Relaxed point defects in CdS (F-43m)

Each is one defect in a periodic cell, named by the atoms that it adds and removes. Nearby atoms may have rearranged, and its site needn't be the most stable one. Unless it was free, the lattice is the bulk crystal's, which may come from another functional.

One interstitial Co atom (Cd27CoS27, charge +3, atomic moments summing to 3.5 μB), loosely relaxed in r2SCAN:
55
Lattice="-8.8172 0 8.8172 0 8.8172 8.8172 -8.8172 8.8172 0" pbc="T T T"
Cd -5.894 5.881 0.199
Cd -5.875 2.949 2.939
Cd -0.022 2.918 2.928
Cd -8.815 5.875 2.941
Cd -2.956 5.867 2.935
Cd -5.9 8.805 2.939
S -4.414 4.395 4.407
S -7.364 7.328 4.404
S -10.303 10.263 4.407
Cd -11.54 5.891 5.849
Cd -5.89 0.202 5.867
Cd -2.961 2.94 5.869
Cd -5.895 5.874 5.868
Cd -0.245 5.887 5.889
Cd -8.822 8.815 5.862
Cd -2.955 8.809 5.878
Cd -5.889 11.538 5.861
S -7.364 4.389 7.339
S -4.414 7.32 7.334
S -10.283 7.359 7.375
S -7.381 10.245 7.366
S -13.213 10.286 7.372
S -10.314 13.171 7.372
Cd -5.902 2.944 8.803
Cd -8.822 5.869 8.806
Cd -2.962 5.871 8.802
Cd -11.76 8.838 8.83
Cd -5.879 8.801 8.794
Cd -0.041 8.825 8.84
Cd -8.828 11.741 8.822
Cd -2.944 11.74 8.811
S -10.296 4.388 10.279
S -13.208 7.356 10.303
S -7.385 7.36 10.257
S -16.173 10.265 10.283
S -10.298 10.277 10.282
S -4.431 10.268 10.275
S -13.219 13.181 10.256
S -7.38 13.177 10.303
S -10.298 16.125 10.282
Cd -5.894 5.873 11.542
Cd -8.837 8.836 11.73
Cd -2.929 8.822 11.717
Cd -11.775 11.744 11.73
S -10.313 7.358 13.185
S -13.208 10.239 13.19
S -7.383 10.291 13.183
S -10.287 13.171 13.185
S -16.082 13.314 13.327
S -13.334 16.034 13.322
Cd -8.822 11.758 14.688
Co -14.709 14.681 14.694
S -13.337 13.309 16.052
S -16.082 16.04 16.051
S -10.294 10.267 16.151

One interstitial Co atom (Cd27CoS27, charge +1, atomic moments summing to 1.9 μB), loosely relaxed in r2SCAN:
55
Lattice="-8.8172 0 8.8172 0 8.8172 8.8172 -8.8172 8.8172 0" pbc="T T T"
Cd -2.868 2.865 0.084
Cd -5.814 5.816 0.073
Cd -8.756 8.765 0.071
Cd -5.839 2.898 2.98
Cd -8.745 5.816 3.003
Cd -2.893 5.84 2.98
Cd -5.812 8.748 3.003
S -4.387 4.381 4.433
S -10.285 10.282 4.396
S -7.306 7.301 4.466
Cd -8.815 8.81 5.84
Cd -5.84 5.842 5.925
Cd -11.738 11.743 5.899
Cd -8.735 2.865 5.95
Cd -2.863 8.728 5.954
S -10.372 7.378 7.263
S -7.393 10.361 7.261
S -7.301 4.372 7.417
S -4.381 7.292 7.424
S -13.24 10.282 7.352
S -10.283 13.232 7.353
Cd -8.97 5.811 8.663
Cd -5.824 8.972 8.656
Cd -11.792 8.81 8.821
Cd -8.811 11.789 8.826
Cd -14.666 11.726 8.908
Cd -11.712 14.674 8.906
S -7.755 7.735 9.88
S -10.375 10.363 10.245
S -10.217 4.373 10.333
S -13.166 7.299 10.329
S -4.39 10.207 10.33
S -7.307 13.161 10.328
S -16.095 10.218 10.36
S -10.219 16.097 10.362
S -13.291 13.294 10.457
Cd -6.37 6.452 11.278
Cd -8.979 8.973 11.811
Cd -17.546 11.728 11.788
Cd -11.738 11.734 11.84
Cd -11.721 17.56 11.783
Co -13.813 13.785 12.641
S -7.306 10.208 13.247
S -15.997 13.295 13.165
S -13.301 15.993 13.155
S -10.209 7.291 13.255
S -13.155 10.202 13.3
S -10.215 13.151 13.293
Cd -14.615 11.731 14.717
Cd -11.738 14.607 14.715
Cd -17.547 14.676 14.746
Cd -14.674 17.561 14.737
S -10.223 10.215 16.23
S -13.16 13.15 16.238
S -16.094 16.1 16.24

One interstitial Co atom (Cd27CoS27, charge -1), relaxed in r2SCAN:
55
Lattice="-8.8172 0 8.8172 0 8.8172 8.8172 -8.8172 8.8172 0" pbc="T T T"
Cd -3.047 3.045 0.035
Cd -2.922 0.142 2.925
Cd -5.923 3.013 2.944
Cd -0.017 3.043 3.06
S -4.413 4.439 4.413
S -7.357 7.35 4.389
S -10.282 10.337 4.47
Cd -5.759 11.26 5.764
Cd -5.892 0.132 5.885
Cd -8.857 3.005 5.87
Cd -2.944 3.016 5.919
Cd -5.883 5.915 5.88
Cd -8.87 8.767 5.878
S -7.355 4.433 7.352
S -10.323 7.318 7.352
S -4.387 7.347 7.357
S -7.379 10.116 7.381
S -13.212 10.346 7.391
S -10.278 13.251 7.383
Cd -5.875 3.005 8.85
Cd -8.841 5.894 8.837
Cd -11.788 8.8 8.831
Cd -8.749 11.76 8.75
Cd -11.716 14.731 8.836
Cd -8.903 0.252 8.905
Cd -5.874 8.768 8.869
S -13.28 7.229 10.177
S -10.247 10.257 10.248
S -10.298 4.414 10.314
S -7.351 7.318 10.319
S -4.467 10.337 10.288
S -13.176 13.255 10.301
S -7.384 13.253 10.282
S -10.296 16.255 10.298
S -16.159 10.405 10.384
Cd -14.717 8.726 11.624
Cd -11.719 11.735 11.715
Cd -8.84 14.731 11.72
Cd -11.756 5.941 11.761
Cd -8.838 8.792 11.783
Cd -14.595 14.775 11.781
S -13.062 10.024 13.068
S -7.398 10.345 13.208
S -16.01 13.257 13.176
S -10.308 13.256 13.177
S -13.208 16.343 13.208
S -10.171 7.225 13.29
Cd -11.794 14.771 14.601
Cd -11.621 8.725 14.72
Cd -17.411 14.68 14.87
Co -14.96 13.635 14.968
S -13.174 13.245 16.024
S -10.382 10.408 16.165
S -16.242 16.5 16.248
Cd -14.865 14.684 17.419

One interstitial Co atom (Cd27CoS27, atomic moments summing to 1.1 μB), loosely relaxed in r2SCAN:
55
Lattice="-8.8172 0 8.8172 0 8.8172 8.8172 -8.8172 8.8172 0" pbc="T T T"
Cd -2.981 2.975 0.069
Cd -2.935 0.088 2.935
Cd -5.91 2.994 2.965
Cd -0.054 2.977 2.999
S -4.412 4.438 4.415
S -7.351 7.356 4.394
S -10.297 10.313 4.463
Cd -11.719 5.94 5.794
Cd -5.796 11.328 5.774
Cd -5.879 0.099 5.875
Cd -8.83 2.99 5.879
Cd -2.965 2.991 5.906
Cd -5.881 5.915 5.878
Cd -8.849 8.783 5.871
Cd -8.784 14.709 5.978
S -7.347 4.435 7.349
S -10.306 7.338 7.357
S -4.391 7.351 7.352
S -7.357 10.179 7.366
S -13.224 10.324 7.378
S -10.299 13.23 7.376
Cd -5.883 2.989 8.829
Cd -8.821 5.896 8.823
Cd -11.768 8.834 8.819
Cd -8.768 11.777 8.773
Cd -11.728 14.73 8.83
Cd -5.986 14.698 8.763
Cd -8.863 0.146 8.859
Cd -5.865 8.781 8.851
S -13.246 7.293 10.217
S -10.249 10.287 10.25
S -10.294 4.437 10.306
S -7.348 7.332 10.311
S -4.459 10.317 10.3
S -16.166 10.364 10.343
S -13.195 13.243 10.283
S -7.376 13.233 10.306
S -10.292 16.228 10.294
Cd -5.791 5.945 11.738
Cd -14.719 8.758 11.663
Cd -11.715 11.77 11.711
Cd -8.831 14.731 11.731
Cd -11.769 5.925 11.765
Cd -8.816 8.836 11.761
S -13.097 10.115 13.097
S -10.224 7.304 13.238
S -7.378 10.326 13.225
S -10.28 13.237 13.189
S -16.106 13.293 13.198
S -13.209 16.272 13.222
Cd -11.665 8.764 14.721
Co -14.941 13.771 14.966
S -13.167 13.276 16.107
S -10.341 10.369 16.168
S -16.201 16.337 16.185

One interstitial Co atom (Cd27CoS27, charge +2, atomic moments summing to 2.7 μB), relaxed in r2SCAN:
55
Lattice="-8.8172 0 8.8172 0 8.8172 8.8172 -8.8172 8.8172 0" pbc="T T T"
Cd -2.928 2.913 0.015
Cd -0.078 0.068 0.055
Cd -5.901 5.874 0.181
Cd -2.88 0.076 2.862
Cd -5.891 2.95 2.948
Cd -0.04 2.909 2.906
Cd -8.812 5.869 2.946
Cd -2.969 5.858 2.943
Cd -5.894 8.786 2.945
S -4.423 4.391 4.405
S -7.357 7.324 4.403
S -10.287 10.275 4.427
Cd -5.893 0.187 5.868
Cd -8.811 2.946 5.869
Cd -2.972 2.945 5.871
Cd -11.571 5.874 5.861
Cd -5.89 5.868 5.87
Cd -0.209 5.874 5.877
Cd -8.812 8.785 5.87
Cd -2.967 8.787 5.871
Cd -5.892 11.547 5.869
S -7.354 4.389 7.337
S -4.421 7.324 7.338
S -10.275 7.351 7.372
S -7.383 10.242 7.369
S -13.211 10.287 7.37
S -10.321 13.181 7.368
Cd -5.892 2.947 8.794
Cd -8.809 5.858 8.795
Cd -2.97 5.869 8.794
Cd -11.756 8.818 8.821
Cd -5.886 8.786 8.796
Cd -8.842 11.732 8.816
S -10.297 4.403 10.279
S -13.21 7.352 10.298
S -7.386 7.352 10.261
S -16.158 10.275 10.289
S -10.3 10.271 10.278
S -4.442 10.278 10.271
S -13.212 13.182 10.262
S -7.387 13.179 10.296
S -10.297 16.131 10.281
Cd -5.882 5.875 11.562
Cd -8.847 8.818 11.731
Cd -11.76 11.732 11.736
S -10.322 7.351 13.187
S -13.212 10.243 13.192
S -7.389 10.288 13.185
S -10.278 13.179 13.189
S -16.078 13.306 13.322
S -13.331 16.054 13.318
Co -14.706 14.703 14.687
S -10.307 10.278 16.135
S -13.337 13.305 16.055
S -16.084 16.056 16.062
